Relaxed structures from a DFT study of Ge on Si's site next to a vacancy of N in Si3N4 (P63/m); on the N site with 3 Si at 1.73 to 1.74 Å

They can include metastable forms, forms that only their symmetry keeps from distorting, and reference structures, such as a clean host or a free molecule. Many lattices were held, and may come from another functional. Learned potentials proposed many of the starting structures, and made any amorphous part.

A supercell with the defect (1 Ge, 95 N and 71 Si atoms, charge +1), relaxed in r2SCAN:
167
Lattice="0 -13.173 0 11.4082 -6.5865 0 -3.8027 6.5865 11.6245" pbc="T T T"
N 8.626 -15.337 0.728
Si 5.391 -14.698 0.729
Si 10.022 -14.316 0.728
N 5.178 -12.978 0.737
N 1.398 -11.18 0.739
N 9.047 -10.932 0.728
Si 7.247 -10.555 0.73
Si -0.174 -10.459 0.73
Si 9.222 -8.999 0.725
N 7.548 -8.853 0.729
N 4.83 -8.775 0.728
N 0.009 -8.743 0.74
Si 1.607 -8.093 0.725
Si 6.218 -7.739 0.726
N 1.426 -6.373 0.721
N 5.15 -4.642 0.732
Si 3.585 -3.91 0.726
N 1.046 -2.174 0.726
N 3.805 -2.199 0.728
Si 2.442 -1.141 0.728
Si 8.992 -5.385 2.119
N 10.41 -17.578 2.163
Si 7.81 -15.83 2.175
N 6.227 -15.137 2.185
N 2.404 -13.371 2.185
N 9.956 -13.342 2.165
Si 5.144 -12.054 2.207
Si 2.214 -11.647 2.19
Si 9.851 -11.627 2.224
N 6.582 -11.073 2.205
N 3.804 -10.974 2.196
Si 4.013 -9.26 2.186
N 10.048 -8.626 2.165
N 2.436 -8.548 2.179
N 6.239 -6.795 2.171
Si 1.403 -5.44 2.178
Si 6.004 -5.069 2.175
N 0.026 -4.388 2.176
N 2.781 -4.401 2.182
N 7.595 -4.379 2.174
Si 0.275 -2.677 2.192
N 8.62 -15.341 3.628
Si 5.394 -14.702 3.649
Si 10.015 -14.314 3.631
N 1.378 -11.195 3.64
N 8.985 -11.19 3.644
Si -0.205 -10.493 3.633
N -0.009 -8.77 3.617
N 4.83 -8.762 3.633
N 7.608 -8.798 3.606
Si 1.591 -8.105 3.631
Si 9.196 -8.11 3.599
Si 6.233 -7.746 3.632
N 1.405 -6.381 3.629
N 9.031 -6.384 3.559
N 5.173 -4.631 3.628
Si 3.593 -3.916 3.635
N 1.03 -2.157 3.642
N 3.805 -2.202 3.638
Si 2.44 -1.144 3.642
N 5.191 -12.982 3.663
Si 7.388 -10.514 3.654
Si 8.991 -5.438 5.049
Si 5.177 -12.028 5.119
Si 2.213 -11.65 5.096
N 3.805 -10.976 5.099
N 6.585 -11.01 5.1
Si 4.015 -9.261 5.09
N 2.429 -8.557 5.08
N -1.414 -6.785 5.084
N 6.21 -6.798 5.082
Si 1.378 -5.431 5.085
Si -1.59 -5.061 5.103
Si 6.017 -5.073 5.079
N 0 -4.383 5.081
N 2.782 -4.415 5.084
N 7.61 -4.397 5.063
Si 0.208 -2.664 5.088
Si 7.816 -2.677 5.084
N -1.379 -1.959 5.063
N 6.23 -1.978 5.099
N 2.403 -0.201 5.094
N -1.018 2.171 5.073
N 8.624 -15.347 6.535
N 1.374 -11.208 6.546
N 8.978 -11.198 6.547
Si -0.211 -10.503 6.533
N -0.002 -8.785 6.529
N 4.821 -8.763 6.544
N 7.604 -8.787 6.537
Si 1.592 -8.111 6.536
Si 9.194 -8.107 6.525
Si -1.38 -7.741 6.537
Si 6.224 -7.745 6.54
N 1.4 -6.386 6.532
N 9.012 -6.382 6.511
N 5.178 -4.622 6.528
Si 3.592 -3.918 6.535
N 1.016 -2.169 6.539
N 3.802 -2.202 6.55
Si 2.425 -1.156 6.545
N 5.217 -12.972 6.575
Si 7.388 -10.503 6.558
Si 5.395 -1.523 6.557
N 3.807 -10.988 8.018
N 6.584 -10.997 8.014
Si 4.016 -9.27 7.999
N 2.429 -8.564 7.989
N -1.406 -6.785 7.987
N 6.196 -6.788 7.991
Si 1.369 -5.438 7.984
Si -1.592 -5.06 7.997
Si 6.018 -5.065 7.975
N 0 -4.385 7.99
N 2.784 -4.431 7.987
N 7.607 -4.391 7.987
Si 0.21 -2.668 7.991
Si 7.817 -2.673 7.986
N -1.377 -1.966 7.983
N 6.225 -1.991 8.007
N 2.404 -0.213 8.001
Si -2.421 1.152 7.971
Si 2.214 1.513 7.999
N -1.026 2.176 7.981
Si 5.19 -12.033 8.051
N -0.001 -8.787 9.44
Si 1.59 -8.114 9.438
Si -1.366 -7.73 9.438
Si 6.211 -7.73 9.447
N 1.379 -6.395 9.432
N -2.424 -4.603 9.447
N 5.182 -4.612 9.436
Si 3.583 -3.939 9.434
N 1.024 -2.175 9.449
Si -2.213 -1.517 9.437
Si 2.434 -1.162 9.449
N -2.392 0.208 9.432
N 1.354 1.949 9.443
Si -0.216 2.672 9.434
N -2.773 4.426 9.434
Si 7.394 -10.49 9.461
N 4.816 -8.751 9.451
N 7.598 -8.764 9.457
N 3.798 -2.228 9.478
Si 5.391 -1.547 9.466
N 5.234 0.158 9.485
N 6.636 -10.959 10.931
N 3.742 -10.942 10.913
Si 4.003 -9.252 10.9
N 2.424 -8.533 10.899
N -1.403 -6.783 10.898
N 6.158 -6.758 10.915
Si 1.336 -5.469 10.891
Si -1.597 -5.057 10.9
Si 6.051 -5.043 10.856
N 2.778 -4.494 10.885
N -0.003 -4.388 10.899
N 7.634 -4.391 10.897
Si 0.207 -2.674 10.894
N 6.244 -2.052 10.908
N -1.37 -1.961 10.894
N 2.433 -0.207 10.909
Si -2.397 1.146 10.887
Si 2.19 1.524 10.899
N -1.021 2.186 10.892
Si -3.528 3.907 10.884
Ge 5.182 1.074 11.143
